Relaxed crystal structures

TiW3 (R-3m), relaxed in r2SCAN:
{"group": "R-3m", "cell": {"a": 4.475, "c": 21.893}, "sites": [["Ti", "6c", 0, 0, 0.1268], ["W", "6c", 0, 0, 0.2523], ["W", "6c", 0, 0, 0.3761], ["W", "3a", 0, 0, 0], ["W", "3b", 0, 0, 0.5]]}

TiWRe2 (R-3m), relaxed in r2SCAN:
{"group": "R-3m", "cell": {"a": 4.413, "c": 21.571}, "sites": [["Ti", "6c", 0, 0, 0.1259], ["Re", "6c", 0, 0, 0.2517], ["W", "6c", 0, 0, 0.3764], ["Re", "3a", 0, 0, 0], ["Re", "3b", 0, 0, 0.5]]}

TiWRe2 (R-3m), relaxed in PBEsol:
{"group": "R-3m", "cell": {"a": 4.392, "c": 21.461}, "sites": [["Ti", "6c", 0, 0, 0.1258], ["Re", "6c", 0, 0, 0.2513], ["W", "6c", 0, 0, 0.3763], ["Re", "3a", 0, 0, 0], ["Re", "3b", 0, 0, 0.5]]}

TiTaReOs (R-3m), relaxed in r2SCAN:
{"group": "R-3m", "cell": {"a": 4.438, "c": 21.73}, "sites": [["Re", "6c", 0, 0, 0.1243], ["Ti", "6c", 0, 0, 0.2492], ["Os", "6c", 0, 0, 0.3743], ["Ta", "3a", 0, 0, 0], ["Ta", "3b", 0, 0, 0.5]]}

Ti2WRe5 (R-3m), relaxed in r2SCAN:
{"group": "R-3m", "cell": {"a": 4.388, "c": 21.509}, "sites": [["Re", "6c", 0, 0, 0.1254], ["Ti", "6c", 0, 0, 0.2495], ["Re", "6c", 0, 0, 0.3755], ["W", "3a", 0, 0, 0], ["Re", "3b", 0, 0, 0.5]]}

TiWC2 (R-3m), relaxed in PBEsol:
{"group": "R-3m", "cell": {"a": 2.978, "c": 31.699}, "sites": [["Ti", "3a", 0, 0, 0], ["Ti", "3b", 0, 0, 0.5], ["W", "6c", 0, 0, 0.4138], ["C", "6c", 0, 0, 0.2933], ["C", "6c", 0, 0, 0.2095]]}

Ti2W3Re2Os (R-3m), relaxed in r2SCAN:
{"group": "R-3m", "cell": {"a": 4.398, "c": 21.78}, "sites": [["Ti", "6c", 0, 0, 0.1262], ["Re", "6c", 0, 0, 0.2502], ["W", "6c", 0, 0, 0.3758], ["W", "3a", 0, 0, 0], ["Os", "3b", 0, 0, 0.5]]}

TiTaRe2 (R-3m), relaxed in PBEsol:
{"group": "R-3m", "cell": {"a": 4.431, "c": 21.677}, "sites": [["Ti", "6c", 0, 0, 0.1262], ["Re", "6c", 0, 0, 0.2494], ["Ta", "6c", 0, 0, 0.3762], ["Re", "3a", 0, 0, 0], ["Re", "3b", 0, 0, 0.5]]}

TiTaRe2 (R-3m), relaxed in r2SCAN:
{"group": "R-3m", "cell": {"a": 4.452, "c": 21.794}, "sites": [["Ti", "6c", 0, 0, 0.1262], ["Re", "6c", 0, 0, 0.2496], ["Ta", "6c", 0, 0, 0.3762], ["Re", "3a", 0, 0, 0], ["Re", "3b", 0, 0, 0.5]]}
